Relaxed structures: P63/mmc Cr2AlC(0001) on Fm-3m ZrN(100)

15 cells of Cr2AlC(0001) on 10 of ZrN(100), with [25-70] along [01-2]; the film is strained by +2.6% and −1.3% in the plane and −0.6% along its normal. The learned potential PET-MAD placed the film on the substrate, for up to three pairs of terminations. DFT then relaxed up to 6 Å on each side of the interface, with the rest of the substrate held and the rest of the film rigid, and the same atoms of each slab alone.

The interface (30 Al, 30 C, 60 Cr, 60 N and 60 Zr atoms), relaxed in r2SCAN+rVV10:
240
Lattice="3.2387 9.716 0 -9.716 3.2387 0 0 0 38.4" pbc="T T F"
N -9.712 3.24 7.028
N -6.473 3.24 7.028
N -3.234 3.24 7.028
N 0.004 3.24 7.028
N -6.473 6.478 7.028
N -3.234 6.478 7.028
N 0.004 6.478 7.028
N -6.473 9.717 7.028
N -3.234 9.717 7.028
N 0.004 9.717 7.028
Zr -4.856 1.62 7.231
Zr -1.618 1.62 7.231
Zr -8.095 4.858 7.231
Zr -4.856 4.858 7.231
Zr -1.618 4.858 7.231
Zr -8.095 8.097 7.231
Zr -4.857 8.097 7.231
Zr -1.618 8.097 7.231
Zr 1.621 8.097 7.231
Zr -4.856 11.336 7.231
N -4.856 1.619 9.383
N -1.617 1.619 9.383
Zr -6.478 3.237 9.415
Zr -3.239 3.237 9.415
Zr -0.001 3.238 9.415
N -8.095 4.857 9.383
N -4.856 4.857 9.383
N -1.617 4.857 9.383
Zr -6.478 6.476 9.415
Zr -3.239 6.476 9.415
Zr -0.001 6.476 9.415
N -8.095 8.096 9.383
N -4.856 8.096 9.383
N -1.617 8.096 9.383
N 1.621 8.096 9.383
Zr -6.478 9.715 9.415
Zr -3.239 9.715 9.415
Zr 0 9.715 9.415
Zr 3.238 9.715 9.415
N -4.856 11.335 9.383
N 0 0 11.692
Zr -4.858 1.619 11.692
Zr -1.619 1.619 11.692
N -6.477 3.239 11.692
N -3.239 3.239 11.692
N 0 3.239 11.692
Zr -8.097 4.858 11.692
Zr -4.858 4.858 11.692
Zr -1.619 4.858 11.692
Zr 1.619 4.858 11.692
N -6.477 6.477 11.692
N -3.239 6.477 11.692
N 0 6.477 11.692
Zr -4.858 8.097 11.692
Zr -1.619 8.097 11.692
Zr 1.619 8.097 11.692
N -6.477 9.716 11.692
N -3.239 9.716 11.692
N 0 9.716 11.692
Zr -4.858 11.335 11.692
Zr 0 0 13.982
N -4.858 1.619 13.982
N -1.619 1.619 13.982
Zr -6.477 3.239 13.982
Zr -3.239 3.239 13.982
Zr 0 3.239 13.982
N -8.097 4.858 13.982
N -4.858 4.858 13.982
N -1.619 4.858 13.982
N 1.619 4.858 13.982
Zr -6.477 6.477 13.982
Zr -3.239 6.477 13.982
Zr 0 6.477 13.982
N -4.858 8.097 13.982
N -1.619 8.097 13.982
N 1.619 8.097 13.982
Zr -6.477 9.716 13.982
Zr -3.239 9.716 13.982
Zr 0 9.716 13.982
N -4.858 11.335 13.982
Zr -4.822 1.629 16.259
Zr -1.604 1.632 16.279
N -6.468 3.238 16.267
N -3.205 3.247 16.307
N 0.003 3.242 16.32
N -9.7 3.253 16.255
Zr -1.613 4.84 16.27
Zr 1.61 4.844 16.278
Zr -8.098 4.88 16.272
Zr -4.856 4.863 16.255
N -6.503 6.476 16.31
N -3.244 6.485 16.272
N -0.013 6.464 16.253
Zr -4.886 8.087 16.262
Zr -1.621 8.1 16.259
Zr 1.617 8.099 16.289
N -6.474 9.704 16.253
N -3.237 9.714 16.265
N 0.001 9.724 16.264
Zr -4.854 11.334 16.255
N -1.578 1.539 18.544
Zr -6.476 3.209 18.52
N -8.13 4.776 18.541
N -1.581 4.937 18.548
Zr -3.213 6.501 18.54
Zr -0.018 6.512 18.519
N -1.72 8.125 18.503
N -4.937 8.159 18.515
Zr -6.49 9.743 18.51
Zr -3.237 9.726 18.517
Zr 0.005 9.693 18.523
N -4.755 11.323 18.491
N -1.539 11.295 18.499
Zr -6.445 12.906 18.502
Zr -3.279 3.245 18.637
N 1.59 4.932 18.552
N -4.855 4.856 18.712
Zr -6.408 6.473 18.671
Zr 0.014 3.236 18.761
N 1.618 8.108 18.863
Cr -2.415 8.26 20.61
Cr -5.307 8.499 20.63
Cr -1.256 11.042 20.576
Cr -4.132 11.21 20.585
Cr -1.557 1.063 20.695
Cr 1.533 5.452 20.727
Cr -6.84 11.282 20.749
Cr -8.421 4.114 20.777
Cr -1.315 5.67 20.798
Cr 0.354 8.115 20.75
Cr -5.589 3.857 20.894
Cr -4.166 5.942 20.9
Cr -2.781 3.491 21.113
Cr -6.973 6.277 21.12
Cr -0.015 3.254 21.23
C -2.614 10.132 21.528
C 0.206 9.934 21.598
C -3.951 7.684 21.74
C 3.038 9.728 21.742
C -5.381 10.301 21.679
C -7.121 3.037 21.787
C 1.586 7.183 21.834
C -1.162 7.42 21.754
C -4.316 2.777 21.926
C -6.787 7.954 21.902
C 0.08 4.934 21.996
C -2.755 5.141 22.013
C -1.49 2.492 22.081
C -5.587 5.387 22.089
C -8.384 5.552 22.148
Cr -1.19 9.191 22.695
Cr -3.942 9.403 22.703
Cr -5.789 1.985 22.809
Cr 1.588 8.973 22.816
Cr -5.32 11.97 22.817
Cr -2.991 1.699 22.911
Cr 0.149 6.584 22.927
Cr -2.627 6.829 22.898
Cr -6.729 9.603 22.859
Cr -0.14 1.475 23.02
Cr -7.021 4.543 23.043
Cr -5.393 7.083 22.979
Cr -1.39 4.246 23.115
Cr -4.221 4.412 23.078
Cr -8.249 7.303 23.096
Al -3.966 11.011 24.95
Al -1.609 0.843 25.03
Al -5.677 3.616 25.038
Al -8.487 3.845 25.042
Al 1.474 5.699 25.037
Al -1.332 5.908 25.04
Al -4.107 6.097 25.034
Al -6.902 6.277 25.049
Al 0.128 8.269 24.958
Al -2.662 8.477 24.951
Al -5.442 8.697 25
Al -1.181 10.78 24.982
Al -6.765 11.267 24.962
Al -0.028 3.235 25.062
Al -2.867 3.421 25.051
Cr -0.102 1.614 27.085
Cr -2.909 1.83 27.085
Cr -5.716 2.046 27.085
Cr -1.398 4.205 27.085
Cr -4.204 4.421 27.085
Cr -7.011 4.636 27.085
Cr 0.114 6.58 27.085
Cr -2.693 6.796 27.085
Cr -5.5 7.012 27.085
Cr -8.307 7.227 27.085
Cr 1.625 8.955 27.085
Cr -1.182 9.171 27.085
Cr -3.988 9.386 27.085
Cr -6.795 9.602 27.085
Cr -5.284 11.977 27.085
C -1.463 2.554 28.16
C -4.27 2.77 28.16
C -7.077 2.986 28.16
C 0.048 4.929 28.16
C -2.758 5.145 28.16
C -5.565 5.361 28.16
C -8.372 5.577 28.16
C 1.56 7.304 28.16
C -1.247 7.52 28.16
C -4.054 7.736 28.16
C -6.861 7.952 28.16
C 3.071 9.679 28.16
C 0.264 9.895 28.16
C -2.543 10.111 28.16
C -5.349 10.327 28.16
Cr -1.528 0.901 29.21
Cr -0.017 3.276 29.21
Cr -2.824 3.492 29.21
Cr -5.63 3.708 29.21
Cr -8.437 3.924 29.21
Cr 1.495 5.651 29.21
Cr -1.312 5.867 29.21
Cr -4.119 6.083 29.21
Cr -6.926 6.299 29.21
Cr 0.199 8.242 29.21
Cr -2.608 8.458 29.21
Cr -5.415 8.674 29.21
Cr -1.096 10.833 29.21
Cr -3.903 11.049 29.21
Cr -6.71 11.265 29.21
Al -0.092 1.626 31.371
Al -2.899 1.842 31.371
Al -5.705 2.058 31.371
Al -1.387 4.217 31.371
Al -4.194 4.433 31.371
Al -7.001 4.649 31.371
Al 0.124 6.592 31.371
Al -2.683 6.808 31.371
Al -5.489 7.024 31.371
Al -8.296 7.24 31.371
Al 1.636 8.967 31.371
Al -1.171 9.183 31.371
Al -3.978 9.399 31.371
Al -6.785 9.615 31.371
Al -5.274 11.99 31.371

The strained slab of P63/mmc Cr2AlC(0001) alone (30 Al, 30 C and 60 Cr atoms), relaxed in r2SCAN+rVV10:
120
Lattice="3.2387 9.716 0 -9.716 3.2387 0 0 0 24" pbc="T T F"
Cr -1.496 0.924 6.763
Cr 0.016 3.299 6.763
Cr -2.791 3.515 6.763
Cr -5.598 3.731 6.763
Cr -8.405 3.947 6.763
Cr 1.527 5.674 6.763
Cr -1.28 5.89 6.763
Cr -4.087 6.106 6.763
Cr -6.894 6.322 6.763
Cr 0.232 8.265 6.763
Cr -2.575 8.481 6.763
Cr -5.382 8.697 6.763
Cr -1.064 10.856 6.763
Cr -3.871 11.072 6.763
Cr -6.678 11.287 6.763
C -1.43 2.576 7.756
C -4.237 2.792 7.756
C -7.044 3.008 7.756
C 0.081 4.951 7.756
C -2.725 5.167 7.756
C -5.532 5.383 7.756
C -8.339 5.599 7.756
C 1.593 7.326 7.756
C -1.214 7.542 7.756
C -4.021 7.758 7.756
C -6.828 7.974 7.756
C 3.104 9.701 7.756
C 0.297 9.917 7.756
C -2.51 10.133 7.756
C -5.316 10.349 7.756
Cr -0.062 1.64 8.836
Cr -2.869 1.856 8.836
Cr -5.676 2.072 8.836
Cr -1.358 4.231 8.836
Cr -4.165 4.447 8.836
Cr -6.971 4.663 8.836
Cr 0.154 6.606 8.836
Cr -2.653 6.822 8.836
Cr -5.46 7.038 8.836
Cr -8.267 7.254 8.836
Cr 1.665 8.981 8.836
Cr -1.142 9.197 8.836
Cr -3.949 9.413 8.836
Cr -6.755 9.629 8.836
Cr -5.244 12.004 8.836
Al -1.527 0.906 10.92
Al -0.016 3.281 10.92
Al -2.822 3.498 10.92
Al -5.629 3.713 10.92
Al -8.436 3.929 10.92
Al 1.496 5.657 10.92
Al -1.311 5.872 10.92
Al -4.118 6.088 10.92
Al -6.925 6.304 10.92
Al 0.2 8.248 10.92
Al -2.607 8.463 10.92
Al -5.413 8.679 10.92
Al -1.095 10.838 10.92
Al -3.902 11.054 10.92
Al -6.709 11.27 10.92
Cr -0.066 1.635 12.996
Cr -2.873 1.851 12.996
Cr -5.68 2.066 12.996
Cr -1.361 4.226 12.996
Cr -4.168 4.441 12.996
Cr -6.975 4.657 12.996
Cr 0.15 6.601 12.996
Cr -2.657 6.816 12.996
Cr -5.464 7.032 12.996
Cr -8.271 7.248 12.996
Cr 1.661 8.976 12.996
Cr -1.146 9.191 12.996
Cr -3.952 9.407 12.996
Cr -6.759 9.623 12.996
Cr -5.248 11.998 12.996
C -1.427 2.575 14.07
C -4.234 2.791 14.07
C -7.04 3.007 14.07
C 0.084 4.95 14.07
C -2.722 5.166 14.07
C -5.529 5.382 14.07
C -8.336 5.598 14.07
C 1.596 7.325 14.07
C -1.211 7.541 14.07
C -4.018 7.757 14.07
C -6.825 7.973 14.07
C 3.107 9.7 14.07
C 0.3 9.916 14.07
C -2.506 10.132 14.07
C -5.313 10.348 14.07
Cr -1.492 0.922 15.121
Cr 0.019 3.297 15.121
Cr -2.788 3.513 15.121
Cr -5.594 3.729 15.121
Cr -8.401 3.945 15.121
Cr 1.531 5.672 15.121
Cr -1.276 5.888 15.121
Cr -4.083 6.104 15.121
Cr -6.89 6.32 15.121
Cr 0.235 8.263 15.121
Cr -2.572 8.479 15.121
Cr -5.378 8.695 15.121
Cr -1.06 10.854 15.121
Cr -3.867 11.07 15.121
Cr -6.674 11.286 15.121
Al -0.056 1.647 17.282
Al -2.862 1.863 17.282
Al -5.669 2.079 17.282
Al -1.351 4.238 17.282
Al -4.158 4.454 17.282
Al -6.965 4.67 17.282
Al 0.16 6.613 17.282
Al -2.647 6.829 17.282
Al -5.453 7.045 17.282
Al -8.26 7.261 17.282
Al 1.672 8.988 17.282
Al -1.135 9.204 17.282
Al -3.942 9.42 17.282
Al -6.749 9.636 17.282
Al -5.237 12.011 17.282

The interface (30 Al, 30 C, 60 Cr, 60 N and 60 Zr atoms), relaxed in r2SCAN+rVV10:
240
Lattice="3.2387 9.716 0 -9.716 3.2387 0 0 0 38.4" pbc="T T F"
N -9.712 3.24 6.694
N -6.473 3.24 6.694
N -3.234 3.24 6.694
N 0.004 3.24 6.694
N -6.473 6.478 6.694
N -3.234 6.478 6.694
N 0.004 6.478 6.694
N -6.473 9.717 6.694
N -3.234 9.717 6.694
N 0.004 9.717 6.694
Zr -4.856 1.62 6.897
Zr -1.618 1.62 6.897
Zr -8.095 4.858 6.897
Zr -4.856 4.858 6.897
Zr -1.618 4.858 6.897
Zr -8.095 8.097 6.897
Zr -4.857 8.097 6.897
Zr -1.618 8.097 6.897
Zr 1.621 8.097 6.897
Zr -4.856 11.336 6.897
N -4.856 1.619 9.049
N -1.617 1.619 9.049
N -8.095 4.857 9.049
N -4.856 4.857 9.049
N -1.617 4.857 9.049
N -8.095 8.096 9.049
N -4.856 8.096 9.049
N -1.617 8.096 9.049
N 1.621 8.096 9.049
N -4.856 11.335 9.049
Zr -6.478 3.237 9.082
Zr -3.239 3.237 9.082
Zr -0.001 3.238 9.082
Zr -6.478 6.476 9.082
Zr -3.239 6.476 9.082
Zr -0.001 6.476 9.082
Zr -6.478 9.715 9.082
Zr -3.239 9.715 9.082
Zr 0 9.715 9.082
Zr 3.238 9.715 9.082
N 0 0 11.358
Zr -4.858 1.619 11.358
Zr -1.619 1.619 11.358
N -6.477 3.239 11.358
N -3.239 3.239 11.358
N 0 3.239 11.358
Zr -8.097 4.858 11.358
Zr -4.858 4.858 11.358
Zr -1.619 4.858 11.358
Zr 1.619 4.858 11.358
N -6.477 6.477 11.358
N -3.239 6.477 11.358
N 0 6.477 11.358
Zr -4.858 8.097 11.358
Zr -1.619 8.097 11.358
Zr 1.619 8.097 11.358
N -6.477 9.716 11.358
N -3.239 9.716 11.358
N 0 9.716 11.358
Zr -4.858 11.335 11.358
Zr 0 0 13.648
N -4.858 1.619 13.648
N -1.619 1.619 13.648
Zr -6.477 3.239 13.648
Zr -3.239 3.239 13.648
Zr 0 3.239 13.648
N -8.097 4.858 13.648
N -4.858 4.858 13.648
N -1.619 4.858 13.648
N 1.619 4.858 13.648
Zr -6.477 6.477 13.648
Zr -3.239 6.477 13.648
Zr 0 6.477 13.648
N -4.858 8.097 13.648
N -1.619 8.097 13.648
N 1.619 8.097 13.648
Zr -6.477 9.716 13.648
Zr -3.239 9.716 13.648
Zr 0 9.716 13.648
N -4.858 11.335 13.648
Zr -1.631 4.842 15.95
Zr -8.098 8.083 15.944
Zr -1.611 8.119 15.95
Zr -4.85 1.619 15.963
Zr -1.62 1.605 15.952
N -6.476 3.235 16.026
N -3.24 3.235 16.012
N -0.002 3.232 16.002
Zr -8.107 4.835 15.957
Zr -4.874 4.837 15.96
N -6.48 6.47 15.998
N -3.239 6.474 15.994
N 0.002 6.479 15.986
Zr -4.849 8.101 15.95
Zr 1.628 8.121 15.954
N -6.475 9.718 16
N -3.239 9.721 16.011
N 0.003 9.719 16.014
Zr -4.844 11.35 15.965
N -6.472 12.95 16.019
N -4.83 1.636 18.135
N -1.608 1.644 18.117
N -8.113 4.872 18.121
N -4.878 4.883 18.138
N 1.624 4.873 18.148
N 1.613 8.043 18.124
N -4.847 8.087 18.128
N -1.614 8.059 18.117
N -4.859 11.299 18.15
N -1.628 4.885 18.153
Zr -0.006 6.482 18.24
Zr -6.521 6.449 18.344
Zr -3.287 6.48 18.278
Zr -6.431 9.721 18.284
Zr -6.497 3.226 18.429
Zr -3.223 3.205 18.369
Zr 0 3.203 18.358
Zr -3.162 9.736 18.417
Zr -0.028 0.009 18.451
Zr 0.029 9.733 18.469
Al -0.13 1.495 21.128
Al -2.983 1.694 21.131
Al -1.447 4.003 21.104
Al -4.252 4.239 21.122
Al -7.029 4.507 21.136
Al -8.348 7.04 21.123
Al 1.563 8.916 21.116
Al 0.023 6.546 21.204
Al -2.805 6.717 21.203
Al -5.566 6.869 21.174
Al -1.272 9.104 21.151
Al -4.054 9.296 21.221
Al -6.843 9.562 21.221
Al -2.598 11.637 21.163
Al -5.367 11.932 21.157
Cr -1.51 2.416 23.222
Cr -4.325 2.636 23.241
Cr -0.004 4.816 23.209
Cr -2.804 5.025 23.215
Cr -5.602 5.239 23.231
Cr -8.409 5.447 23.227
Cr 1.507 7.213 23.238
Cr -1.313 7.429 23.239
Cr -6.917 7.848 23.228
Cr -7.128 2.87 23.274
Cr -4.119 7.638 23.253
Cr 3.021 9.569 23.276
Cr 0.211 9.784 23.273
Cr -2.598 10.004 23.283
Cr -5.397 10.232 23.266
C -1.582 0.786 24.313
C -0.067 3.159 24.272
C -2.873 3.371 24.277
C -5.678 3.592 24.301
C -8.488 3.813 24.313
C 1.432 5.542 24.279
C -1.368 5.753 24.273
C -4.17 5.966 24.286
C -6.977 6.185 24.282
C 0.138 8.132 24.306
C -2.673 8.349 24.316
C -5.482 8.568 24.305
C -1.149 10.716 24.322
C -3.956 10.94 24.331
C -6.766 11.158 24.316
Cr -1.431 4.098 25.338
Cr -4.23 4.312 25.348
Cr 0.069 6.469 25.348
Cr -8.35 7.124 25.343
Cr -0.138 1.517 25.36
Cr -2.943 1.73 25.365
Cr -5.748 1.946 25.38
Cr -7.041 4.537 25.36
Cr -2.734 6.682 25.353
Cr -5.545 6.904 25.355
Cr 1.582 8.845 25.375
Cr -1.224 9.059 25.38
Cr -4.037 9.279 25.381
Cr -6.845 9.497 25.362
Cr -5.323 11.875 25.382
Al -1.488 2.455 27.436
Al -4.295 2.671 27.436
Al -7.101 2.887 27.436
Al 0.024 4.83 27.436
Al -2.783 5.046 27.436
Al -5.59 5.262 27.436
Al -8.397 5.478 27.436
Al 1.535 7.205 27.436
Al -1.272 7.421 27.436
Al -4.079 7.637 27.436
Al -6.885 7.853 27.436
Al 3.046 9.58 27.436
Al 0.24 9.796 27.436
Al -2.567 10.012 27.436
Al -5.374 10.228 27.436
Cr -0.128 1.514 29.532
Cr -2.935 1.73 29.532
Cr -5.742 1.946 29.532
Cr -1.424 4.105 29.532
Cr -4.23 4.321 29.532
Cr -7.037 4.537 29.532
Cr 0.088 6.48 29.532
Cr -2.719 6.696 29.532
Cr -5.526 6.912 29.532
Cr -8.333 7.128 29.532
Cr 1.599 8.855 29.532
Cr -1.208 9.071 29.532
Cr -4.014 9.287 29.532
Cr -6.821 9.503 29.532
Cr -5.31 11.878 29.532
C -1.577 0.791 30.62
C -0.065 3.166 30.62
C -2.872 3.382 30.62
C -5.679 3.598 30.62
C -8.486 3.814 30.62
C 1.446 5.541 30.62
C -1.361 5.757 30.62
C -4.168 5.973 30.62
C -6.974 6.189 30.62
C 0.151 8.132 30.62
C -2.656 8.348 30.62
C -5.463 8.564 30.62
C -1.145 10.723 30.62
C -3.952 10.939 30.62
C -6.759 11.155 30.62
Cr -1.513 2.441 31.618
Cr -4.319 2.657 31.618
Cr -7.126 2.873 31.618
Cr -0.001 4.816 31.618
Cr -2.808 5.032 31.618
Cr -5.615 5.248 31.618
Cr -8.422 5.464 31.618
Cr 1.51 7.191 31.618
Cr -1.297 7.407 31.618
Cr -4.104 7.623 31.618
Cr -6.91 7.839 31.618
Cr 3.021 9.566 31.618
Cr 0.215 9.782 31.618
Cr -2.592 9.998 31.618
Cr -5.399 10.214 31.618

The strained slab of P63/mmc Cr2AlC(0001) alone (30 Al, 30 C and 60 Cr atoms), relaxed in r2SCAN+rVV10:
120
Lattice="3.2387 9.716 0 -9.716 3.2387 0 0 0 24" pbc="T T F"
Al -0.158 1.489 6.837
Al -2.966 1.707 6.838
Al -5.764 1.928 6.831
Al -1.454 4.081 6.838
Al -4.262 4.298 6.838
Al -7.06 4.519 6.831
Al 0.065 6.464 6.832
Al -2.75 6.672 6.838
Al -5.558 6.891 6.838
Al -8.356 7.111 6.831
Al 1.568 8.832 6.838
Al -1.23 9.054 6.831
Al -4.046 9.263 6.839
Al -6.852 9.481 6.838
Al -5.341 11.853 6.838
Cr -1.52 2.43 8.908
Cr -4.325 2.647 8.908
Cr -7.133 2.863 8.903
Cr -0.008 4.806 8.903
Cr -2.815 5.021 8.909
Cr -5.621 5.238 8.908
Cr -8.428 5.454 8.903
Cr 1.505 7.181 8.909
Cr -1.303 7.397 8.904
Cr -4.111 7.612 8.909
Cr -6.916 7.829 8.909
Cr 3.014 9.555 8.909
Cr 0.209 9.772 8.909
Cr -2.599 9.988 8.904
Cr -5.406 10.203 8.91
C -1.587 0.777 9.972
C -0.076 3.153 9.968
C -2.882 3.368 9.972
C -5.69 3.584 9.97
C -8.496 3.8 9.968
C 1.435 5.527 9.97
C -1.371 5.744 9.968
C -4.178 5.959 9.972
C -6.986 6.175 9.97
C 0.14 8.118 9.97
C -2.667 8.335 9.969
C -5.473 8.55 9.972
C -1.156 10.709 9.97
C -3.962 10.925 9.969
C -6.769 11.141 9.973
Cr -0.144 1.499 11.031
Cr -2.952 1.714 11.032
Cr -5.759 1.931 11.03
Cr -1.44 4.09 11.031
Cr -4.247 4.305 11.032
Cr -7.054 4.521 11.03
Cr 0.071 6.464 11.03
Cr -2.735 6.681 11.031
Cr -5.543 6.896 11.032
Cr -8.35 7.112 11.03
Cr 1.582 8.839 11.033
Cr -1.225 9.055 11.03
Cr -4.03 9.272 11.031
Cr -6.838 9.487 11.033
Cr -5.326 11.863 11.031
Al -1.493 2.444 13.104
Al -4.3 2.66 13.104
Al -7.106 2.876 13.104
Al 0.019 4.819 13.104
Al -2.788 5.035 13.104
Al -5.595 5.251 13.104
Al -8.402 5.467 13.104
Al 1.53 7.194 13.104
Al -1.277 7.41 13.104
Al -4.084 7.626 13.104
Al -6.891 7.842 13.104
Al 3.041 9.569 13.104
Al 0.235 9.785 13.104
Al -2.572 10.001 13.104
Al -5.379 10.217 13.104
Cr -0.133 1.503 15.2
Cr -2.94 1.719 15.2
Cr -5.747 1.935 15.2
Cr -1.429 4.094 15.2
Cr -4.236 4.31 15.2
Cr -7.042 4.526 15.2
Cr 0.083 6.469 15.2
Cr -2.724 6.685 15.2
Cr -5.531 6.901 15.2
Cr -8.338 7.117 15.2
Cr 1.594 8.844 15.2
Cr -1.213 9.06 15.2
Cr -4.02 9.276 15.2
Cr -6.826 9.492 15.2
Cr -5.315 11.867 15.2
C -1.582 0.78 16.287
C -0.07 3.155 16.287
C -2.877 3.371 16.287
C -5.684 3.587 16.287
C -8.491 3.803 16.287
C 1.441 5.53 16.287
C -1.366 5.746 16.287
C -4.173 5.962 16.287
C -6.98 6.178 16.287
C 0.145 8.121 16.287
C -2.661 8.337 16.287
C -5.468 8.553 16.287
C -1.15 10.712 16.287
C -3.957 10.928 16.287
C -6.764 11.144 16.287
Cr -1.518 2.43 17.286
Cr -4.325 2.646 17.286
Cr -7.131 2.862 17.286
Cr -0.006 4.805 17.286
Cr -2.813 5.021 17.286
Cr -5.62 5.237 17.286
Cr -8.427 5.453 17.286
Cr 1.505 7.18 17.286
Cr -1.302 7.396 17.286
Cr -4.109 7.612 17.286
Cr -6.915 7.828 17.286
Cr 3.016 9.555 17.286
Cr 0.21 9.771 17.286
Cr -2.597 9.987 17.286
Cr -5.404 10.203 17.286
